Relaxed crystal structures

RuRhInSb4 (P4mm), relaxed in r2SCAN+rVV10:
{"group": "P4mm", "cell": {"a": 3.16, "c": 15.989}, "sites": [["Ru", "1a", 0, 0, 0], ["Rh", "1b", 0.5, 0.5, 0.3992], ["In", "1b", 0.5, 0.5, 0.8907], ["Sb", "1a", 0, 0, 0.2963], ["Sb", "1a", 0, 0, 0.504], ["Sb", "1b", 0.5, 0.5, 0.0965], ["Sb", "1b", 0.5, 0.5, 0.7117]]}

RuRhInSb4 (P21/c), relaxed in r2SCAN+rVV10:
{"group": "P2_1/c", "cell": {"a": 14.06, "b": 6.651, "c": 6.776, "beta": 98.31}, "sites": [["Ru", "4e", 0.1006, -0.0005, 0.1408], ["Rh", "4e", 0.3014, 0.0002, 0.4317], ["In", "4e", 0.465, 0.2172, 0.4018], ["Sb", "4e", 0.0645, 0.3583, 0.273], ["Sb", "4e", 0.1387, 0.6412, 0.0124], ["Sb", "4e", 0.2688, 0.3635, 0.5678], ["Sb", "4e", 0.3566, 0.6424, 0.3041]]}

RuRhInSb4 (P21/c), relaxed in r2SCAN+rVV10:
{"group": "P2_1/c", "cell": {"a": 15.066, "b": 6.295, "c": 6.319, "beta": 91.78}, "sites": [["In", "4e", -0.0002, 0.2502, 0.0052], ["Rh", "4e", 0.1153, 0.0005, 0.2584], ["Ru", "4e", 0.3042, 0.0044, 0.2744], ["Sb", "4e", 0.2034, 0.1613, 0.9268], ["Sb", "4e", 0.2038, 0.837, 0.6023], ["Sb", "4e", 0.4006, 0.3306, 0.1112], ["Sb", "4e", 0.4018, 0.6751, 0.4437]]}

RuRhInSb4 (Pm), relaxed in r2SCAN+rVV10:
{"group": "Pm", "cell": {"a": 5.942, "b": 3.285, "c": 16.189, "beta": 92.19}, "sites": [["Rh", "1b", 0.463, 0.5, 0.6885], ["Sb", "1a", 0.1451, 0, 0.6279], ["Sb", "1a", 0.7836, 0, 0.7432], ["Ru", "1a", 0.9872, 0, 0.8907], ["Sb", "1b", 0.296, 0.5, 0.8349], ["Sb", "1b", 0.6798, 0.5, 0.95], ["Ru", "1b", 0.5097, 0.5, 0.0981], ["Sb", "1a", 0.1894, 0, 0.0389], ["Sb", "1a", 0.8307, 0, 0.153], ["Rh", "1a", 0.0296, 0, 0.2993], ["Sb", "1b", 0.3403, 0.5, 0.2469], ["Sb", "1b", 0.7399, 0.5, 0.3616], ["In", "1a", 0.2348, 0, 0.4478], ["In", "1b", 0.6375, 0.5, 0.5363]]}

RuRhInSb4 (Cc), relaxed in r2SCAN+rVV10:
{"group": "Cc", "cell": {"a": 16.05, "b": 6.692, "c": 6.688, "beta": 114.22}, "sites": [["Ru", "4a", 0.095, 0.2443, 0.218], ["Rh", "4a", 0.9175, 0.2568, 0.8103], ["In", "4a", 0.2577, 0.3238, 0.2755], ["Sb", "4a", 0.0752, 0.6008, 0.3419], ["Sb", "4a", 0.1478, 0.8861, 0.1282], ["Sb", "4a", 0.9412, 0.8954, 0.6956], ["Sb", "4a", 0.8606, 0.6162, 0.8977]]}

RuRhInSb4 (P21/c), relaxed in r2SCAN+rVV10:
{"group": "P2_1/n", "cell": {"a": 16.022, "b": 6.69, "c": 6.687, "beta": 114.28}, "sites": [["Ru", "4e", 0.8421, 0.2618, 0.2077], ["Rh", "4e", 0.1642, 0.2262, 0.2981], ["In", "4e", 0.0067, 0.3282, 0.269], ["Sb", "4e", 0.8116, 0.618, 0.3148], ["Sb", "4e", 0.1777, 0.5882, 0.1692], ["Sb", "4e", 0.8905, 0.9012, 0.1131], ["Sb", "4e", 0.1022, 0.8703, 0.3803]]}

RuRhInSb4 (Pc), relaxed in r2SCAN+rVV10:
{"group": "Pc", "cell": {"a": 35.253, "b": 6.641, "c": 6.742, "beta": 94.58}, "sites": [["Ru", "2a", 0, 0.2545, 0], ["Sb", "2a", 0.9826, 0.6117, 0.1332], ["Sb", "2a", 0.0122, 0.8921, 0.8569], ["Ru", "2a", 0.0792, 0.2492, 0.2538], ["Sb", "2a", 0.0641, 0.6076, 0.3882], ["Sb", "2a", 0.0934, 0.8912, 0.1169], ["Ru", "2a", 0.1593, 0.25, 0.5102], ["Sb", "2a", 0.1443, 0.6094, 0.645], ["Sb", "2a", 0.1739, 0.8911, 0.3743], ["Ru", "2a", 0.2397, 0.25, 0.7666], ["Sb", "2a", 0.2246, 0.6087, 0.9018], ["Sb", "2a", 0.2542, 0.8909, 0.6314], ["Ru", "2a", 0.3198, 0.2502, 0.0217], ["Sb", "2a", 0.3052, 0.6084, 0.1585], ["Sb", "2a", 0.3344, 0.8917, 0.8879], ["Rh", "2a", 0.3985, 0.2509, 0.2779], ["Sb", "2a", 0.386, 0.6131, 0.4184], ["Sb", "2a", 0.4188, 0.8863, 0.1495], ["Rh", "2a", 0.4901, 0.25, 0.6527], ["Sb", "2a", 0.4699, 0.6136, 0.7828], ["Sb", "2a", 0.5022, 0.8881, 0.5139], ["Rh", "2a", 0.5673, 0.2499, 0.9101], ["Sb", "2a", 0.5549, 0.6111, 0.0491], ["Sb", "2a", 0.5872, 0.8857, 0.7802], ["Rh", "2a", 0.6586, 0.2514, 0.2858], ["Sb", "2a", 0.6387, 0.6135, 0.4162], ["Sb", "2a", 0.6704, 0.8902, 0.1467], ["Rh", "2a", 0.7348, 0.2444, 0.5385], ["Sb", "2a", 0.7242, 0.6081, 0.6796], ["Sb", "2a", 0.7547, 0.8848, 0.4061], ["In", "2a", 0.8077, 0.3202, 0.4988], ["In", "2a", 0.831, 0.7454, 0.5779], ["In", "2a", 0.8711, 0.1211, 0.7285], ["In", "2a", 0.9032, 0.5547, 0.9059], ["In", "2a", 0.9342, 0.0803, 0.0567]]}

RuRhInSb4 (P21/c), relaxed in r2SCAN:
{"group": "P2_1/n", "cell": {"a": 16.092, "b": 6.722, "c": 6.713, "beta": 114.12}, "sites": [["Ru", "4e", 0.8415, 0.2585, 0.2069], ["Rh", "4e", 0.1639, 0.2295, 0.2975], ["In", "4e", 0.0059, 0.3225, 0.268], ["Sb", "4e", 0.8121, 0.6143, 0.3164], ["Sb", "4e", 0.1783, 0.591, 0.1689], ["Sb", "4e", 0.8902, 0.8981, 0.1132], ["Sb", "4e", 0.1032, 0.8721, 0.3814]]}

RuRhInSb4 (P-1), relaxed in r2SCAN+rVV10:
{"group": "P-1", "cell": {"a": 8.629, "b": 6.695, "c": 6.69, "alpha": 89.97, "beta": 112.46, "gamma": 68.29}, "sites": [["Ru", "2i", 0.677, 0.4088, 0.2062], ["Rh", "2i", 0.3215, 0.0803, 0.2963], ["In", "2i", 0.003, 0.3247, 0.2584], ["Sb", "2i", 0.6313, 0.7868, 0.3214], ["Sb", "2i", 0.3634, 0.4218, 0.1748], ["Sb", "2i", 0.7839, 0.9982, 0.1163], ["Sb", "2i", 0.2091, 0.7761, 0.3836]]}

RuRhInSb4 (P21/c), relaxed in r2SCAN+rVV10:
{"group": "P2_1/c", "cell": {"a": 28.419, "b": 6.669, "c": 6.713, "beta": 91.29}, "sites": [["Ru", "4e", 0.0497, 0, 0.3926], ["Ru", "4e", 0.149, 0.0012, 0.1796], ["Rh", "4e", 0.2444, 0.5061, 0.4647], ["Rh", "4e", 0.4544, 0.508, 0.1093], ["In", "4e", 0.3346, 0.0393, 0.0588], ["In", "4e", 0.3643, 0.0407, 0.5123], ["Sb", "4e", 0.0315, 0.1418, 0.7495], ["Sb", "4e", 0.0678, 0.6408, 0.5352], ["Sb", "4e", 0.1313, 0.1413, 0.5349], ["Sb", "4e", 0.1663, 0.6444, 0.3198], ["Sb", "4e", 0.2321, 0.1421, 0.3173], ["Sb", "4e", 0.2721, 0.6357, 0.1094], ["Sb", "4e", 0.4273, 0.6351, 0.4632], ["Sb", "4e", 0.4651, 0.1465, 0.2547]]}
